Relaxed structures from a DFT study of Mg on Hf's site next to a vacancy of O in HfO2 (P21/c); on the O site with 3 Hf at a mean 2.08 Å

They can include metastable forms, forms that only their symmetry keeps from distorting, and reference structures, such as a clean host or a free molecule. Many lattices were held, and may come from another functional. Learned potentials proposed many of the starting structures, and made any amorphous part.

A supercell with the defect (47 Hf, 1 Mg and 95 O atoms, charge -1, net moment 1 μB), relaxed in HSE06:
143
Lattice="-4.2489 10.3633 -5.2169 4.2489 10.3633 5.2169 11.0918 -5.1816 -5.2374" pbc="T T T"
Hf 7.671 5.437 -8.924
O 6.167 6.53 -7.96
O 6.656 3.859 -7.728
O 6.649 9.032 -7.731
O 8.486 6.042 -7.076
O 8.467 0.849 -7.021
O 3.371 6.053 -7.043
O 8.481 11.242 -7.048
Hf 5.082 10.143 -6.758
Hf 5.066 4.962 -6.749
Hf 7.312 2.375 -6.324
Hf 2.173 7.571 -6.291
Hf 7.315 7.56 -6.316
O 9.028 3.469 -6.074
O 9.028 -1.72 -6.045
O 3.902 3.461 -6.024
O 3.934 8.631 -6.04
O 9.027 8.649 -6.036
O -1.252 8.747 -5.92
O 10.844 -3.906 -5.355
O 0.677 6.387 -5.359
O 10.831 11.636 -5.356
O 5.741 1.255 -5.345
O 10.84 1.271 -5.349
O 5.754 6.433 -5.349
O 10.857 6.447 -5.346
O 0.605 11.622 -5.33
O 5.736 11.614 -5.344
O 1.191 9.117 -5.164
O 6.213 3.921 -5.113
O 6.231 9.103 -5.117
O 8.044 1.736 -4.433
O 2.964 6.885 -4.431
O 8.064 6.892 -4.446
O -2.159 12.025 -4.428
O 2.919 12.063 -4.425
O 8.044 12.082 -4.432
Hf 9.754 -2.35 -4.168
Hf 9.767 2.804 -4.155
Mg -0.404 7.813 -4.222
Hf 9.767 13.164 -4.153
Hf 4.647 2.803 -4.137
Hf 4.65 7.988 -4.148
Hf 9.774 8.002 -4.15
Hf -0.461 13.17 -4.133
Hf 4.627 13.163 -4.143
Hf 6.862 0.224 -3.704
Hf 11.991 0.224 -3.716
Hf 1.748 5.414 -3.7
Hf 6.875 5.396 -3.707
Hf 11.992 5.398 -3.705
Hf 1.706 10.522 -3.716
Hf 6.867 10.581 -3.702
Hf 12.012 10.614 -3.72
Hf 6.873 15.764 -3.701
O 8.59 -0.855 -3.433
O 3.471 4.292 -3.404
O 8.595 4.313 -3.432
O 3.46 9.476 -3.415
O 8.583 9.489 -3.424
O 3.47 14.669 -3.413
O 8.591 14.672 -3.422
O 5.313 1.341 -2.731
O 10.421 1.341 -2.741
O 0.233 6.47 -2.695
O 5.319 6.518 -2.736
O 10.423 6.513 -2.743
O 0.169 11.703 -2.722
O 5.298 11.696 -2.732
O 10.418 11.706 -2.734
O 5.308 16.879 -2.743
O 5.783 -1.337 -2.529
O 0.678 3.82 -2.503
O 10.895 3.847 -2.506
O 5.791 3.851 -2.5
O 5.779 9.032 -2.505
O 10.885 9.02 -2.509
O 0.564 9.069 -2.51
O 0.676 14.212 -2.497
O 5.786 14.208 -2.503
O 2.516 0.9 -1.836
O 7.619 0.872 -1.823
O 2.534 6.081 -1.823
O 7.626 6.062 -1.828
O 12.732 6.052 -1.828
O 2.484 11.225 -1.814
O 7.618 11.239 -1.83
O 2.524 16.443 -1.81
Hf 4.213 -0.253 -1.489
Hf -0.874 4.989 -1.548
Hf 4.213 4.965 -1.535
Hf 9.332 4.964 -1.538
Hf 4.196 10.141 -1.534
Hf 9.338 10.148 -1.543
Hf -0.876 10.172 -1.489
Hf -0.882 15.346 -1.525
Hf 4.234 15.33 -1.523
Hf 1.333 2.366 -1.094
Hf 6.432 2.363 -1.085
Hf 11.55 2.375 -1.095
Hf 1.292 7.563 -1.132
Hf 6.439 7.557 -1.093
Hf 11.559 7.561 -1.105
Hf 1.338 12.74 -1.092
Hf 6.433 12.729 -1.089
Hf 1.389 17.946 -1.017
O 3.03 3.475 -0.787
O 8.15 3.461 -0.812
O 13.263 3.467 -0.813
O 3.022 8.649 -0.809
O 8.148 8.659 -0.805
O 3.047 13.825 -0.806
O 4.88 6.438 -0.123
O 9.992 6.437 -0.135
O 4.87 11.606 -0.12
O 0.244 3.939 0.11
O 5.348 3.924 0.113
O 10.457 3.922 0.105
O 0.238 9.109 0.126
O 5.342 9.094 0.11
O 10.467 9.109 0.094
O 0.243 14.302 0.111
O 5.357 14.259 0.114
O 0.227 19.497 0.135
O 2.063 6.893 0.776
O 7.193 6.889 0.778
O 12.297 6.905 0.783
O 2.07 12.079 0.798
O 7.194 12.054 0.777
O 2.026 17.295 0.84
Hf 3.778 7.976 1.078
Hf 8.904 7.99 1.072
Hf 3.792 13.166 1.083
Hf 6.009 5.408 1.526
Hf 6.011 10.565 1.53
O 2.601 4.297 1.815
O 2.605 9.479 1.814
O 7.705 9.452 1.832
O 2.621 14.674 1.799
O 4.441 6.505 2.483
O 4.437 11.683 2.491
O 4.914 9.027 2.732
Hf 3.359 10.139 3.69
